Relaxed crystal structures

Ca5Ge2Bi (I4/mcm), relaxed in r2SCAN:
{"group": "I4/mcm", "cell": {"a": 7.861, "c": 14.858}, "sites": [["Ca", "4c", 0, 0, 0], ["Ca", "16l", 0.1676, 0.6676, 0.1386], ["Ge", "8h", 0.3796, 0.8796, 0], ["Bi", "4a", 0, 0, 0.25]]}

Ca3Zn2Ge3 (Cmcm), relaxed in r2SCAN:
{"group": "Cmcm", "cell": {"a": 4.396, "b": 39.896, "c": 4.179}, "sites": [["Ca", "4c", 0, 0.4546, 0.25], ["Ca", "4c", 0, 0.6368, 0.25], ["Ca", "4c", 0, 0.2794, 0.25], ["Zn", "4c", 0, 0.0773, 0.25], ["Zn", "4c", 0, 0.8332, 0.25], ["Ge", "4c", 0, 0.0172, 0.25], ["Ge", "4c", 0, 0.8939, 0.25], ["Ge", "4c", 0, 0.1998, 0.25]]}

Ca4InGe4 (C2/c), relaxed in r2SCAN:
{"group": "C2/c", "cell": {"a": 18.486, "b": 5.81, "c": 8.32, "beta": 99.4}, "sites": [["Ca", "8f", 0.0777, 0.1417, 0.124], ["Ca", "8f", 0.1941, 0.3691, 0.7993], ["In", "4e", 0, 0.6543, 0.25], ["Ge", "8f", 0.0843, 0.3609, 0.4776], ["Ge", "8f", 0.1947, 0.1259, 0.4415]]}

Ca3Be2Ge4 (C2/m), relaxed in r2SCAN:
{"group": "C2/m", "cell": {"a": 11.184, "b": 3.995, "c": 8.177, "beta": 96.23}, "sites": [["Ca", "2a", 0, 0, 0], ["Ca", "4i", 0.3404, 0, 0.3352], ["Be", "4i", 0.3889, 0, 0.7147], ["Ge", "4i", 0.0633, 0, 0.3807], ["Ge", "4i", 0.2874, 0, 0.9322]]}

Ca5Ge2Sb (I4/mcm), relaxed in r2SCAN:
{"group": "I4/mcm", "cell": {"a": 7.821, "c": 14.709}, "sites": [["Ca", "4c", 0, 0, 0], ["Ca", "16l", 0.1686, 0.6686, 0.1399], ["Ge", "8h", 0.3799, 0.8799, 0], ["Sb", "4a", 0, 0, 0.25]]}

Ca7Ge3P2 (Cmmm), relaxed in r2SCAN:
{"group": "Cmmm", "cell": {"a": 5.26, "b": 26.18, "c": 5.213}, "sites": [["Ca", "2a", 0, 0, 0], ["Ca", "4i", 0, 0.2086, 0], ["Ca", "4i", 0, 0.4089, 0], ["Ca", "4j", 0, 0.0852, 0.5], ["Ge", "2c", 0.5, 0, 0.5], ["Ge", "4j", 0, 0.2787, 0.5], ["P", "4i", 0, 0.1062, 0]]}
